Relaxed structures from a DFT study of C on Si's site near the interface of nitrided SiO2 on 4H-SiC(11-20)

They can include metastable forms and reference structures, such as a clean host or a free molecule. Learned potentials proposed many of the starting structures, and made any amorphous part.

A periodic cell (C137H8N24O120Si213, charge -2), relaxed in HSE06:
502
Lattice="10.6618 10.0772 0 -10.6618 10.0772 0 0.2082 1.0451 27.3764" pbc="T T T"
Si -8.027 10.246 0.619
Si 2.648 10.225 0.633
C -7.935 12.214 0.597
C 2.743 12.174 0.586
Si -0.657 15.49 0.614
N -0.519 17.123 0.627
Si 0.943 2.85 0.677
Si -0.697 5.364 0.719
Si -4.456 7.805 0.725
C -4.352 9.681 0.718
Si -2.646 10.48 0.748
Si 0.967 12.923 0.656
Si 0.94 17.85 0.706
Si 4.633 5.291 0.834
Si 0.953 7.825 0.805
Si 6.304 7.813 0.81
N -9.631 9.575 0.843
C 6.307 9.675 0.75
Si 8.031 10.393 0.811
Si 6.282 12.89 0.819
Si -4.377 12.952 0.819
N 0.913 14.65 0.848
Si 4.605 15.34 0.802
N -4.433 4.574 0.919
N 0.881 4.617 0.891
N -6.011 7.015 0.929
N -0.634 7.115 0.931
N 1.014 9.586 0.877
N -2.807 12.22 0.934
N -4.413 14.701 0.942
N 4.718 7.026 1.002
N 7.858 12.168 0.965
C 0.017 2.068 2.148
C -1.725 4.643 2.145
C -7.034 9.652 2.138
C 0.042 12.184 2.148
C -1.697 14.744 2.095
Si 0.043 0.137 2.162
Si -1.759 2.736 2.219
Si -3.492 5.264 2.216
Si 1.834 5.258 2.228
C 1.901 7.14 2.242
C -3.445 7.156 2.162
Si -7.025 7.738 2.208
Si -1.674 7.785 2.199
C 3.622 9.647 2.157
C -1.695 9.687 2.168
Si -5.285 10.339 2.211
Si 0.078 10.305 2.19
Si 5.377 10.333 2.237
Si -7.074 12.822 2.226
Si 3.587 12.813 2.22
Si -1.738 12.871 2.18
C 3.586 14.706 2.232
Si 1.811 15.343 2.183
Si -3.422 15.424 2.217
C 1.882 17.218 2.212
C 3.598 4.639 2.253
C 7.338 7.261 2.263
Si 3.688 7.743 2.26
C 8.93 9.551 2.252
C -5.309 12.224 2.264
C 5.344 12.214 2.274
C -2.094 18.163 2.857
C -0.952 17.347 3.64
Si 0.907 2.721 3.724
Si -0.837 5.267 3.738
Si -4.367 7.792 3.734
C -9.727 9.676 3.742
C -4.372 9.686 3.736
Si -7.953 10.281 3.706
Si -2.592 10.328 3.738
Si 2.717 10.293 3.727
C -7.972 12.184 3.739
C 2.683 12.196 3.741
Si 0.906 12.844 3.722
C 0.914 14.74 3.74
Si -0.869 15.426 3.657
Si 0.887 17.865 3.683
C 0.936 4.626 3.761
C -4.381 4.655 3.774
Si 4.516 5.293 3.783
C -6.145 7.171 3.771
C -0.824 7.173 3.765
C 4.535 7.183 3.816
Si 0.967 7.783 3.767
Si 6.371 7.839 3.77
C 0.939 9.676 3.757
C 6.252 9.716 3.771
Si 8.061 10.241 3.766
C -2.594 12.228 3.755
C 8.052 12.208 3.787
Si 6.277 12.83 3.784
Si -4.381 12.861 3.768
C -4.358 14.753 3.765
Si 4.49 15.347 3.764
Si -1.761 17.916 5.215
Si 0.05 0.232 5.281
C 0.046 2.128 5.286
Si -1.733 2.748 5.296
C -1.725 4.646 5.286
C 3.608 4.637 5.302
Si -3.499 5.279 5.293
Si 1.83 5.264 5.29
C -3.486 7.175 5.28
C 1.84 7.163 5.305
C 7.156 7.17 5.328
Si -7.076 7.793 5.271
Si -1.713 7.797 5.288
Si 3.623 7.795 5.306
C -7.054 9.683 5.264
C -1.718 9.686 5.282
C 3.601 9.688 5.288
C 8.947 9.712 5.328
Si -5.275 10.315 5.267
Si 0.056 10.319 5.286
Si 5.379 10.325 5.29
C -5.282 12.211 5.291
C 0.045 12.213 5.279
C 5.365 12.219 5.31
Si -7.064 12.825 5.275
Si 3.589 12.833 5.28
Si -1.722 12.861 5.279
C -1.72 14.749 5.252
C 3.588 14.722 5.292
Si -3.496 15.372 5.298
Si 1.804 15.359 5.265
C 1.792 17.25 5.255
Si 0.935 2.752 6.813
C 0.939 4.642 6.83
C -4.397 4.655 6.832
Si -0.834 5.278 6.816
Si 4.496 5.277 6.829
C -6.175 7.175 6.818
C -0.829 7.173 6.828
Si -4.394 7.799 6.802
Si 0.946 7.795 6.823
Si 6.273 7.8 6.826
C -9.716 9.686 6.827
C -4.389 9.688 6.811
C 0.939 9.685 6.835
C 6.268 9.692 6.831
Si -7.947 10.313 6.807
Si -2.612 10.325 6.81
Si 2.712 10.319 6.819
Si 8.049 10.326 6.83
C -7.949 12.207 6.824
C -2.617 12.219 6.824
C 2.705 12.213 6.829
C 8.036 12.221 6.846
Si -4.395 12.839 6.82
Si 0.931 12.842 6.811
Si 6.261 12.842 6.829
C -4.392 14.721 6.835
C 0.931 14.727 6.817
Si -0.841 15.378 6.792
Si 4.484 15.357 6.816
C -0.845 17.263 6.804
Si 0.923 17.873 6.796
C 4.497 7.173 6.851
C -3.499 7.177 8.341
Si -7.058 7.799 8.349
Si -1.722 7.799 8.348
Si -5.28 10.32 8.34
C -1.727 14.728 8.347
Si 1.82 15.359 8.341
C 1.831 17.252 8.339
Si -1.718 17.874 8.334
C 0.045 2.133 8.359
Si -1.732 2.759 8.366
C -1.729 4.649 8.36
C 3.602 4.646 8.366
Si -3.504 5.284 8.353
Si 1.827 5.277 8.355
C 1.835 7.172 8.359
C 7.166 7.176 8.36
Si 3.609 7.8 8.367
C -7.055 9.688 8.355
C -1.724 9.689 8.356
C 3.602 9.691 8.367
C 8.938 9.689 8.37
Si 0.051 10.319 8.366
Si 5.38 10.323 8.352
C -5.287 12.212 8.354
C 0.044 12.212 8.357
C 5.37 12.217 8.363
Si -7.062 12.835 8.358
Si -1.73 12.842 8.355
Si 3.595 12.839 8.36
C 3.598 14.727 8.358
Si -3.501 15.362 8.353
Si 0.051 20.392 8.36
Si 0.927 2.752 9.892
C 0.933 4.643 9.893
C -4.394 4.653 9.893
Si -0.842 5.276 9.89
Si 4.496 5.282 9.888
C -6.156 7.179 9.893
C -0.827 7.172 9.883
C 4.508 7.179 9.907
Si -4.381 7.802 9.87
Si 0.951 7.795 9.882
Si 6.285 7.802 9.88
C -9.718 9.684 9.916
C -4.387 9.689 9.874
C 0.941 9.686 9.921
C 6.273 9.691 9.884
Si -7.943 10.315 9.895
Si -2.611 10.321 9.887
Si 2.717 10.318 9.903
Si 8.052 10.318 9.895
C -7.955 12.211 9.909
C -2.624 12.214 9.902
C 2.704 12.214 9.912
C 8.036 12.214 9.911
Si -4.4 12.841 9.879
Si 0.926 12.833 9.89
Si 6.26 12.841 9.884
C -4.393 14.729 9.894
C 0.933 14.721 9.885
Si -0.843 15.355 9.879
Si 4.493 15.36 9.882
C -0.825 17.249 9.879
Si 0.951 17.871 9.87
C 0.037 2.128 11.431
C -1.742 4.641 11.438
C 3.615 4.657 11.427
Si -3.515 5.287 11.423
Si 1.83 5.268 11.415
C -3.486 7.183 11.402
C 1.848 7.175 11.406
C 7.178 7.183 11.41
Si -7.033 7.799 11.431
Si -1.7 7.801 11.41
Si 3.629 7.8 11.44
C -7.052 9.696 11.444
C -1.725 9.693 11.432
C 8.938 9.692 11.438
Si -5.266 10.324 11.399
Si 5.395 10.325 11.406
C -5.285 12.225 11.413
C 0.036 12.206 11.43
C 5.375 12.226 11.418
Si -7.074 12.842 11.443
Si -1.747 12.825 11.445
Si 3.587 12.843 11.445
C -1.741 14.719 11.432
C 3.614 14.735 11.423
Si 1.829 15.346 11.408
Si -3.514 15.364 11.422
C 1.849 17.252 11.397
Si -1.697 17.877 11.407
Si -1.747 2.746 11.451
C 3.608 9.697 11.451
Si 0.052 10.31 11.465
Si 0.053 20.385 11.462
Si -0.82 5.284 12.939
C -0.772 7.171 12.94
C -4.368 9.693 12.94
C 6.293 9.694 12.947
Si -0.82 15.362 12.934
C -0.77 17.248 12.938
Si 0.997 17.866 12.947
Si 0.886 2.719 12.991
C 0.927 4.624 12.961
Si 4.478 5.289 12.98
C -6.107 7.172 13
C 4.555 7.172 13.007
Si -4.342 7.797 12.954
Si 0.996 7.789 12.954
Si 6.321 7.798 12.959
Si -7.957 10.337 12.985
Si -2.591 10.299 12.994
Si 2.704 10.338 12.991
Si 8.072 10.298 12.997
C -8.001 12.221 13.027
C -2.647 12.204 13.026
C 2.66 12.222 13.03
C 8.015 12.204 13.031
Si -4.416 12.848 12.961
Si 0.885 12.798 12.991
Si 6.245 12.848 12.964
C -4.399 14.738 13.003
C 0.927 14.702 12.956
C 6.262 14.739 13.004
Si 4.477 15.367 12.977
C 0.949 9.678 13.07
C 0.95 19.755 13.067
N 2.015 7.106 14.219
N -5.443 12.218 14.238
N 5.218 12.22 14.241
N 2.016 17.182 14.213
N -0.091 2.004 14.306
N 3.487 4.625 14.294
N -3.336 7.138 14.252
N -1.651 9.578 14.334
N 9.012 9.578 14.335
N -0.093 12.081 14.306
N 3.487 14.703 14.293
N -3.333 17.216 14.256
Si -3.419 5.383 14.442
Si 1.88 5.372 14.384
Si -1.724 7.816 14.41
Si -5.317 10.457 14.351
Si 5.344 10.459 14.356
Si -7.022 12.952 14.449
Si 1.879 15.45 14.381
Si -3.418 15.461 14.44
Si -1.722 17.893 14.409
Si -1.671 2.767 14.515
C -1.664 4.67 14.528
Si -7.075 7.822 14.455
Si 3.587 7.823 14.46
C -7.013 9.687 14.462
C 3.648 9.689 14.468
Si -1.672 12.845 14.512
Si 3.639 12.953 14.451
C -1.663 14.748 14.525
Si -0.065 20.408 14.548
Si -0.065 10.331 14.551
H -7.522 10.042 15.367
H 3.139 10.043 15.372
O -4.326 10.119 15.574
O 6.334 10.127 15.58
O 0.919 5.162 15.704
O -1.021 7.111 15.724
O 0.918 15.239 15.701
O -1.017 17.19 15.722
O -4.194 4.94 15.792
H -2.246 12.357 15.784
H 8.42 12.356 15.789
O -4.198 15.022 15.787
Si -0.68 5.505 15.89
O -6.497 7.328 15.893
O 4.166 7.329 15.897
Si -0.68 15.583 15.889
O -7.512 12.606 15.984
O 3.153 12.606 15.987
O 0.441 9.916 16.078
O 0.437 19.998 16.076
O 4.16 4.682 17.111
O 4.16 14.76 17.111
Si -4.278 10.011 17.152
Si 6.379 10.019 17.159
Si -4.923 15.133 17.203
Si 5.739 15.131 17.207
O -1.102 5.068 17.39
Si -6.035 7.595 17.412
Si 4.627 7.597 17.415
Si -7.316 13.398 17.399
Si 3.342 13.4 17.402
O -1.11 15.149 17.388
O -5.54 9.119 17.608
O 5.121 9.12 17.613
O -2.913 9.318 17.595
O 7.75 9.336 17.599
O -4.83 6.569 17.744
O 5.83 6.568 17.747
Si 0.535 9.974 17.711
Si 0.533 20.052 17.708
O -4.244 11.483 17.763
O 6.404 11.49 17.773
O 0.434 1.439 18.146
O 1.923 3.57 18.091
O 0.419 11.517 18.14
O 1.913 13.649 18.081
O -4.247 14.079 18.214
O 6.409 14.081 18.229
O -8.722 9.399 18.258
O 1.946 9.416 18.276
O 3.422 7.33 18.454
O -0.595 9.156 18.546
O -6.424 12.582 18.486
O 4.229 12.592 18.499
O 3.427 17.402 18.456
O -0.599 19.244 18.551
Si -4.818 12.649 18.69
Si 5.835 12.652 18.707
Si 0.966 2.665 19.031
Si -0.772 5.025 18.968
Si -2.142 9.281 19.006
Si 8.517 9.293 19.011
Si 0.953 12.746 19.019
Si -0.784 15.108 18.967
O 0.452 6.034 19.313
Si -7.922 8.489 19.336
Si 2.748 8.494 19.345
O 0.443 16.114 19.31
O -0.333 3.538 19.419
O -0.344 13.619 19.411
O -2.759 8.024 19.806
O -2.763 18.11 19.8
O -2.029 5.497 19.878
O -2.394 10.593 19.927
O 8.263 10.6 19.94
O -2.039 15.582 19.88
O -6.732 9.306 20.051
O 3.951 9.283 20.071
O -4.333 12.429 20.195
O 6.319 12.425 20.212
O -8.853 12.265 20.318
O 1.8 12.266 20.302
O 1.796 7.888 20.504
O 1.793 17.961 20.5
Si 0.67 6.768 20.744
Si 0.663 16.844 20.743
Si -2.215 6.853 20.764
Si -2.224 16.942 20.764
Si -3.45 11.297 20.942
Si 7.212 11.3 20.963
O -0.749 7.39 21.222
O -0.754 17.471 21.219
O -4.522 10.169 21.408
O 6.147 10.168 21.442
Si -6.097 9.777 21.455
Si 4.569 9.776 21.477
O -6.924 11.1 21.831
O 3.746 11.114 21.807
Si -8.305 11.918 21.787
Si 2.358 11.917 21.765
O 1.034 5.692 21.897
O 1.029 15.762 21.89
O -3.171 6.584 22.021
O -3.197 16.697 22.014
O -2.607 12.039 22.104
O 8.063 12.053 22.114
O -6.288 8.571 22.504
O 1.196 11.045 22.489
O -9.476 11.068 22.517
O 4.335 8.602 22.554
O 2.689 13.233 22.646
O -0.963 14.156 22.643
O -0.962 4.107 22.687
O -7.962 13.236 22.663
O -3.653 14.296 22.899
Si -2.338 13.35 23.031
O 7.032 14.285 22.99
Si -2.312 3.256 23.078
Si 0.199 5.153 23.184
Si 0.185 15.208 23.167
Si -3.782 5.791 23.312
Si -3.818 15.87 23.281
O 5.307 6.31 23.53
O -5.312 6.318 23.561
Si -5.637 7.908 23.823
Si 4.951 7.881 23.863
O -0.45 6.373 23.989
O -4.158 8.511 24.007
O -0.498 16.408 23.96
O 6.398 8.509 24.118
Si 1.032 10.847 24.089
Si -9.598 10.85 24.122
Si 2.353 3.406 24.228
O 1.246 4.563 24.245
Si 2.346 13.466 24.214
O 1.227 14.609 24.232
O -0.521 10.755 24.441
O -8.658 9.629 24.545
O 10.188 10.693 24.508
O 1.894 9.582 24.553
O 8.616 12.809 24.584
O -2.107 12.86 24.559
O -2.973 16.024 24.649
O -2.923 5.996 24.674
O 1.675 12.133 24.824
O -9.001 12.167 24.846
O -3.085 10.516 25.018
O 7.609 10.474 25.026
Si -1.521 6.665 25.147
O 3.985 8.209 25.129
O -6.517 8.33 25.11
O -1.728 8.264 25.097
O 3.622 13.814 25.115
O -7.039 13.852 25.13
Si -1.557 16.667 25.146
O -1.774 18.264 25.07
Si -3.191 8.928 25.21
Si -1.77 11.423 25.207
Si 7.459 8.892 25.256
Si 8.927 11.367 25.252
Si -7.686 9.243 25.787
Si 2.844 9.16 25.793
O -1.09 6.114 26.6
O -3.755 8.407 26.619
O 3.392 10.468 26.636
O -7.192 10.591 26.606
O -1.129 16.026 26.554
O 6.93 8.405 26.683
Si 4.065 14.047 26.655
Si -6.606 14.09 26.672
H 0.427 3.608 26.802
O 1.891 8.352 26.816
O -1.5 11.407 26.788
O 9.162 11.374 26.833
H 0.45 13.613 26.799
O 2.136 18.467 26.828
O 4.14 5.638 26.896
O 5.614 13.523 26.858
O -5.054 13.575 26.867
O 4.144 15.672 26.865
H 5.995 11.043 27.219
H -4.686 11.074 27.208
